Relaxed surfaces of SnNa2Cd3O6 (P3112)

Miller indices refer to the conventional cell with roughly a = 5.7 Å, c = 15.8 Å. A slab's termination, or an adsorbate's site, needn't be the most stable one. Unless it was free, the lattice is the bulk crystal's, which may come from another functional.

A (11-24) slab (45 Cd, 30 Na, 90 O and 15 Sn atoms), relaxed in r2SCAN:
180
Lattice="9.903 0 0 0 19.5422 0 0 0 24.5537" pbc="T T F"
O 0.341 0.428 7.541
O 3.911 3.589 7.46
Na 5.517 5.349 7.471
Na 2.284 5.403 7.479
O 7.389 6.84 7.512
O 0.364 6.99 7.539
Na 5.493 11.846 7.518
Na 8.759 11.939 7.54
Na 5.456 18.382 7.518
O 7.344 0.513 7.581
Cd 2.263 2.12 7.596
Cd 5.551 2.076 7.605
O 0.394 3.958 7.635
Cd 5.593 8.545 7.626
Cd 8.809 8.646 7.611
O 7.143 10.036 7.604
O 3.583 10.458 7.583
O 0.765 13.442 7.551
O 3.631 13.374 7.579
Cd 5.336 15.019 7.637
Cd 2.154 15.144 7.645
O 3.819 16.54 7.623
O 7.378 17.096 7.571
Na 2.216 18.401 7.554
Cd 8.847 2.182 7.689
O 7.402 3.903 7.679
Cd 2.184 8.648 7.653
O 0.724 10.427 7.651
Cd 8.737 15.249 7.654
O 0.314 16.954 7.652
Sn 8.843 5.464 7.806
O 3.906 7.16 7.826
Sn 2.191 11.953 7.789
O 7.093 13.715 7.798
Sn 8.78 18.546 7.789
O 3.864 0.525 7.85
Cd 3.89 3.817 9.804
O 8.854 5.409 9.823
O 8.783 18.413 9.844
Sn 3.85 0.536 9.933
O 2.365 2.096 9.884
O 5.344 2.06 9.905
O 2.397 8.569 9.92
O 5.342 8.606 9.916
Cd 0.524 10.292 9.949
Cd 7.143 10.294 9.905
O 2.189 11.85 9.854
O 8.592 12.121 9.92
Sn 7.133 13.595 9.945
O 5.662 15.104 9.929
O 8.577 15.119 9.927
Cd 3.832 16.811 9.91
Na 0.577 0.576 9.978
Na 7.138 0.586 10.005
Cd 0.667 3.802 9.957
Cd 7.104 3.809 9.955
O 2.395 5.532 9.97
O 5.368 5.548 9.978
Na 0.601 7.081 9.985
Sn 3.872 7.076 9.959
Na 7.166 7.077 9.979
Cd 3.908 10.336 9.964
O 5.642 12.062 9.979
Na 0.49 13.599 9.967
Na 3.827 13.595 10
Cd 0.543 16.841 9.953
Cd 7.061 16.879 9.969
O 2.361 18.624 9.961
O 5.348 18.551 10.009
O 8.835 2.248 10.172
O 8.837 8.736 10.18
O 2.129 15.266 10.158
O 3.876 7.058 12.027
O 3.851 0.519 12.063
O 7.13 13.532 12.084
O 0.413 3.754 12.21
O 7.334 3.782 12.202
O 7.342 10.214 12.218
O 0.389 10.29 12.213
O 0.684 16.799 12.218
O 3.631 16.75 12.228
O 0.389 0.684 12.341
O 7.342 0.761 12.336
Na 2.241 2.239 12.275
Na 5.5 2.239 12.266
Sn 8.811 2.234 12.259
Cd 2.218 5.487 12.277
Cd 5.544 5.487 12.277
Cd 8.841 5.487 12.277
O 0.413 7.221 12.344
Na 2.241 8.736 12.278
Na 5.5 8.736 12.288
Sn 8.811 8.74 12.295
Cd 2.162 11.976 12.282
Cd 5.483 11.999 12.264
Cd 8.807 12.016 12.257
O 0.684 13.718 12.335
O 3.631 13.767 12.326
Sn 2.175 15.259 12.277
Na 5.463 15.259 12.277
Na 8.762 15.259 12.277
Cd 2.162 18.541 12.272
Cd 5.483 18.518 12.29
Cd 8.807 18.502 12.297
O 7.334 7.193 12.351
O 3.876 3.916 12.526
O 3.851 10.456 12.491
O 7.13 16.985 12.469
O 8.837 2.239 14.374
O 8.835 8.727 14.382
O 2.129 15.251 14.396
Na 7.138 10.389 14.548
O 5.348 11.966 14.545
Cd 3.908 0.639 14.59
Cd 0.524 0.683 14.604
Cd 7.143 0.681 14.649
O 2.397 2.406 14.634
O 5.342 2.369 14.638
Na 0.601 3.894 14.569
Sn 3.872 3.899 14.595
Na 7.166 3.898 14.575
O 2.395 5.443 14.584
O 5.368 5.427 14.576
Cd 0.667 7.173 14.597
Cd 7.104 7.166 14.599
O 5.344 8.915 14.648
Na 0.577 10.399 14.575
Sn 3.85 10.438 14.621
O 2.361 11.893 14.593
Cd 7.061 13.638 14.585
Cd 0.543 13.676 14.6
Cd 3.832 13.706 14.643
O 5.662 15.414 14.625
O 8.577 15.399 14.626
Na 0.49 16.918 14.586
Na 3.827 16.922 14.553
Sn 7.133 16.922 14.608
O 8.592 18.396 14.633
O 5.642 18.455 14.575
O 8.854 5.566 14.731
Cd 3.89 7.158 14.749
O 2.365 8.879 14.67
O 8.783 12.105 14.71
O 2.189 18.667 14.699
O 3.906 3.815 16.727
Sn 8.843 5.511 16.748
O 3.864 10.449 16.703
Sn 8.78 11.971 16.765
O 7.093 16.802 16.756
Sn 2.191 18.564 16.765
O 0.724 0.548 16.902
O 7.143 0.939 16.949
Cd 2.184 2.327 16.901
Cd 8.809 2.329 16.943
Cd 5.593 2.43 16.927
O 0.394 7.017 16.919
O 7.402 7.072 16.874
Cd 8.847 8.792 16.865
Cd 5.551 8.899 16.949
O 0.314 13.563 16.901
O 3.819 13.977 16.931
Cd 8.737 15.269 16.9
Cd 2.154 15.373 16.909
Cd 5.336 15.498 16.917
O 3.583 0.517 16.97
O 0.364 3.985 17.014
O 7.389 4.135 17.042
Cd 2.263 8.854 16.958
O 0.341 10.547 17.013
O 7.344 10.462 16.973
Na 2.216 12.116 16.999
Na 5.456 12.135 17.035
O 7.378 13.421 16.983
O 0.765 17.075 17.003
O 3.631 17.143 16.975
Na 8.759 18.578 17.014
Na 5.493 18.671 17.036
Na 2.284 5.572 17.075
Na 5.517 5.626 17.083
O 3.911 7.386 17.094

A (11-23) slab (45 Cd, 30 Na, 90 O and 15 Sn atoms), relaxed in r2SCAN with the first 65 atoms held:
180
Lattice="9.903 0 0 -4.9515 18.0192 0 0 0 27.4437" pbc="T T F"
O -1.102 5.852 11.613
Cd 0.543 7.416 11.608
Cd 3.863 7.432 11.637
Cd 7.13 7.404 11.584
O 2.196 8.971 11.643
O 5.676 9.135 11.888
O -1.292 9.169 11.863
Sn -2.735 10.652 12.038
Na 0.538 10.652 12.038
Na 3.847 10.652 12.038
O -1.292 12.135 12.212
O 5.676 12.169 12.187
O 2.196 12.334 12.432
Cd 3.863 13.872 12.438
Cd -2.774 13.901 12.491
Cd 0.543 13.888 12.467
O -1.102 15.452 12.462
O 2.378 15.641 12.724
O 5.335 15.571 12.741
Na -2.745 17.117 12.885
Na 0.552 17.114 12.879
Sn 3.843 17.106 12.864
O 0.377 0.609 13.023
O 7.323 0.637 13.017
O 3.866 0.722 13.319
Cd 2.177 2.323 13.295
Cd 5.547 2.323 13.295
Cd 8.817 2.323 13.295
O 3.866 3.924 13.27
O 0.377 4.037 13.566
O 7.323 4.008 13.572
Na 2.207 5.548 13.705
Sn -1.108 5.559 13.726
Na 5.504 5.551 13.71
O 0.384 7.094 13.848
O 7.329 7.024 13.866
O 3.85 7.213 14.127
Cd 2.178 8.764 14.098
Cd 5.495 8.777 14.122
Cd -1.088 8.793 14.151
O -2.755 10.331 14.157
O 0.725 10.496 14.402
O 3.66 10.53 14.377
Na -1.105 12.013 14.552
Sn 2.216 12.013 14.552
Na 5.49 12.013 14.552
O 0.725 13.53 14.702
O 3.66 13.496 14.726
O -2.755 13.694 14.946
Cd -1.088 15.233 14.953
Cd 5.495 15.249 14.981
Cd 2.178 15.261 15.005
O 3.85 16.813 14.976
O -2.574 17.001 15.238
O 0.384 16.932 15.255
Sn 3.843 0.447 15.378
Na 0.552 0.455 15.393
Na 7.158 0.458 15.399
O 2.371 1.998 15.531
O 5.329 1.97 15.537
O 8.817 2.083 15.833
Cd 0.595 3.684 15.809
Cd 3.865 3.684 15.809
Cd 7.128 3.684 15.809
O -1.086 5.284 15.784
Cd 3.816 11.676 7.503
O 2.448 13.314 7.51
O 5.295 13.233 7.647
Na -2.843 14.625 7.79
Na 0.679 14.636 7.785
Sn 3.859 14.691 8.041
O 2.408 16.145 8.043
O 5.328 16.128 8.006
O 3.861 1.116 8.325
O -1.075 16.015 8.263
Cd -2.712 17.683 8.262
Cd 0.574 17.702 8.28
Cd 3.881 17.793 8.376
O 0.367 1.493 8.505
O 7.335 1.404 8.554
Na 2.268 2.881 8.574
Na 5.469 2.857 8.566
O 7.355 4.324 8.733
O 0.34 4.47 8.791
Sn 8.81 2.941 8.863
O 3.883 4.559 9.107
Cd 2.146 6.009 9.102
Cd 5.556 5.977 9.08
Cd -1.132 6.09 9.113
O 7.099 7.465 9.236
O 3.548 7.844 9.222
O 0.675 7.789 9.297
O 3.609 10.689 9.369
Na 5.532 9.213 9.477
Na -1.188 9.263 9.453
Sn 2.124 9.241 9.613
O 0.772 10.79 9.613
O -2.745 10.974 9.927
Cd 2.111 12.556 9.939
Cd 5.663 12.624 9.904
Cd -1.054 12.42 10.004
O 3.837 14.07 10.009
O 0.37 14.146 10.129
O -2.552 14.252 10.118
Sn -1.107 15.751 10.344
Na 2.183 15.813 10.441
Na 5.539 15.819 10.441
O 0.381 17.231 10.509
O -2.585 17.273 10.5
Cd 0.637 1.004 10.814
Cd 3.868 0.979 10.766
Cd 7.095 1.006 10.818
O 8.824 2.597 10.844
O 3.876 17.424 10.784
O 2.363 2.679 11.016
O 5.345 2.69 11.017
Sn 3.849 4.209 11.227
Na 7.136 4.225 11.245
Na 0.566 4.228 11.251
O 2.364 5.699 11.34
O 5.307 5.738 11.342
O 2.354 5.395 16.043
O 5.338 5.422 16.038
Na 0.575 6.891 16.227
Na 7.13 6.887 16.207
Sn 3.841 6.91 16.255
O 2.365 8.381 16.372
O 5.346 8.442 16.351
O -1.109 8.594 16.539
O 2.167 11.715 16.623
Cd 3.854 10.146 16.704
Cd 7.083 10.122 16.661
Cd 0.567 10.152 16.659
O 5.687 11.849 16.875
O -1.3 11.858 16.875
Na 3.87 13.329 17.031
Sn -2.746 13.373 17.087
Na 0.501 13.357 17.053
O 5.656 14.856 17.185
O -1.288 14.83 17.263
O 2.197 15.05 17.343
O 3.882 0.213 17.41
Cd 3.929 16.578 17.448
Cd -2.724 16.666 17.629
Cd 0.49 16.664 17.568
O 0.364 0.314 17.708
O 7.286 0.319 17.744
Na 5.445 1.865 17.947
Na 2.284 1.832 17.976
Sn 8.794 1.799 17.951
O 0.404 3.368 18.074
O 7.328 3.362 18.055
O 3.888 3.564 18.201
Cd -1.082 5.038 18.333
Cd 2.225 4.984 18.319
Cd 5.532 5.036 18.324
O 3.851 6.63 18.302
O 7.343 6.697 18.585
O 0.331 6.772 18.635
Sn -1.116 8.204 18.581
Na 2.223 8.23 18.832
Na 5.48 8.247 18.875
O 0.345 9.746 18.909
O -2.504 9.633 18.973
O 3.868 10.057 18.992
Cd -1.082 11.502 19.141
Cd 2.184 11.415 19.183
Cd 5.404 11.557 19.168
O -2.799 12.944 19.172
O 0.777 13.089 19.423
O 3.647 13.145 19.414
Sn 2.228 14.586 19.363
Na 5.514 14.642 19.698
O 3.681 15.998 19.728
Na -1.187 14.931 19.766
O 0.868 16.07 19.766
O -2.967 16.444 19.809
O 8.797 1.23 19.987
Cd 2.286 17.735 19.951
Cd -4.496 17.781 20.012

A (11-22) slab (36 Cd, 24 Na, 72 O and 12 Sn atoms), relaxed in r2SCAN:
144
Lattice="9.903 0 0 0 16.8472 0 0 0 26.5117" pbc="T T F"
Cd 3.801 12.597 7.557
O 2.445 14.218 7.806
O 5.292 14.1 7.93
O 3.831 5.54 8.126
Cd 5.395 6.984 8.319
Na 0.674 15.488 8.26
Na 7.06 15.474 8.261
Cd 2.258 6.992 8.379
Sn 3.861 15.494 8.542
O 5.322 0.059 8.708
O 6.94 8.244 8.721
O 2.403 0.077 8.756
O 0.816 8.567 8.816
O 3.652 8.705 8.829
O 8.822 16.786 8.929
Na 8.685 9.724 9.022
Cd 0.571 1.596 9.214
Cd 7.146 1.599 9.213
Na 5.547 9.979 9.199
Cd 3.863 1.666 9.276
O 3.627 11.452 9.346
Sn 2.166 9.967 9.42
O 8.804 2.991 9.52
O 0.785 11.457 9.611
O 2.325 3.22 9.718
O 5.363 3.24 9.711
O 7.177 11.52 9.881
Na 7.223 4.666 10.044
Cd 5.679 13.181 10.045
Na 0.477 4.627 10.082
Sn 3.827 4.724 10.072
Cd 2.12 13.17 10.114
Cd 8.876 12.919 10.182
O 3.848 14.621 10.411
O 2.318 6.154 10.498
O 5.3 6.157 10.536
O 0.375 14.656 10.526
O 7.365 14.734 10.507
O 8.829 6.129 10.872
Cd 7.178 7.707 10.857
Sn 8.796 16.2 10.933
Cd 0.481 7.712 10.952
Cd 3.917 7.813 11.091
Na 2.186 16.269 11.082
Na 5.538 16.257 11.078
O 0.373 0.785 11.365
O 7.325 0.807 11.364
O 2.224 9.325 11.358
O 8.628 9.457 11.491
O 5.641 9.457 11.56
O 3.866 0.926 11.683
Cd 8.804 2.489 11.833
Cd 2.169 2.555 11.909
Cd 5.535 2.564 11.9
Sn 7.156 10.875 11.895
Na 3.88 10.965 11.94
Na 0.527 10.898 11.975
O 3.837 4.11 12.064
O 5.673 12.421 12.217
O 8.598 12.317 12.335
O 0.391 4.098 12.477
O 7.307 4.09 12.465
O 2.194 12.526 12.534
Na 2.208 5.617 12.809
Na 5.494 5.599 12.812
Sn 8.793 5.594 12.843
Cd 3.878 14.04 12.822
Cd 0.612 14.111 12.822
Cd 7.127 14.056 12.813
O 8.807 15.553 12.964
O 0.409 7.132 13.183
O 7.319 7.061 13.175
O 2.368 15.725 13.337
O 5.36 15.654 13.329
O 3.856 7.234 13.547
Na 0.542 0.34 13.7
Sn 3.841 0.345 13.669
Na 7.16 0.322 13.703
Cd 2.176 8.731 13.699
Cd 5.564 8.675 13.689
Cd 8.829 8.747 13.689
O 2.356 1.849 14.046
O 5.343 1.841 14.034
O 7.146 10.26 13.978
O 3.646 10.469 14.177
O 0.721 10.365 14.294
O 8.788 1.829 14.448
Na 5.478 11.889 14.537
Cd 0.583 3.375 14.611
Cd 7.121 3.384 14.603
Na 8.832 11.821 14.572
Sn 2.205 11.911 14.617
Cd 3.853 3.45 14.678
O 8.817 5.014 14.828
O 0.69 13.33 14.951
O 3.676 13.33 15.02
O 2.374 5.132 15.147
O 5.325 5.154 15.147
O 7.176 13.461 15.154
Na 0.587 6.529 15.434
Na 7.138 6.518 15.43
Cd 8.869 14.974 15.42
Sn 3.845 6.587 15.578
Cd 5.433 15.074 15.56
O 3.878 16.658 15.639
Cd 2.226 15.079 15.654
O 2.414 8.052 16.005
O 5.326 8.13 15.986
O 0.348 16.629 15.975
O 7.27 16.632 16.013
O 8.8 8.165 16.1
Cd 3.925 9.867 16.33
Sn 8.778 1.215 16.439
Na 5.428 1.312 16.43
Cd 7.072 9.616 16.398
Na 2.271 1.273 16.468
Cd 0.727 9.605 16.466
O 2.226 11.266 16.631
O 0.412 2.7 16.8
O 7.276 2.719 16.794
O 5.736 11.329 16.9
O 3.852 2.948 16.992
Sn 7.118 12.819 17.092
Cd 8.815 4.273 17.236
O 8.578 11.334 17.166
Cd 2.194 4.34 17.299
Cd 5.522 4.343 17.298
Na 0.595 12.808 17.313
Na 3.734 13.063 17.49
O 3.871 6 17.582
O 8.604 14.082 17.682
O 5.767 14.22 17.696
O 0.371 5.88 17.804
O 7.354 5.862 17.756
O 1.989 14.543 17.791
Sn 8.812 7.292 17.969
Cd 7.209 15.794 18.132
Cd 0.444 15.802 18.192
Na 2.108 7.313 18.251
Na 5.625 7.299 18.252
O 8.783 0.399 18.385
O 0.341 8.687 18.582
O 7.396 8.568 18.706
Cd 8.752 10.189 18.955
